Relaxed surfaces of PdCo2O4 (P-3m1)

Miller indices refer to the conventional cell with roughly a = 2.8 Å, c = 10.3 Å. A slab's termination, or an adsorbate's site, needn't be the most stable one. Unless it was free, the lattice is the bulk crystal's, which may come from another functional.

A (0001) slab (4 Co, 8 O and 2 Pd atoms), relaxed in r2SCAN:
14
Lattice="2.8097 0 0 -1.4048 2.4332 0 0 0 32.4211" pbc="T T F"
O 0 1.622 7.139
Co 1.405 0.811 8.023
O 0 0 9.018
Pd 0 0 11.01
O 0 0 13.001
Co 0 1.622 13.996
O 1.405 0.811 14.881
O 0 1.622 17.54
Co 1.405 0.811 18.425
O 0 0 19.42
Pd 0 0 21.411
O 0 0 23.403
Co 0 1.622 24.398
O 1.405 0.811 25.282
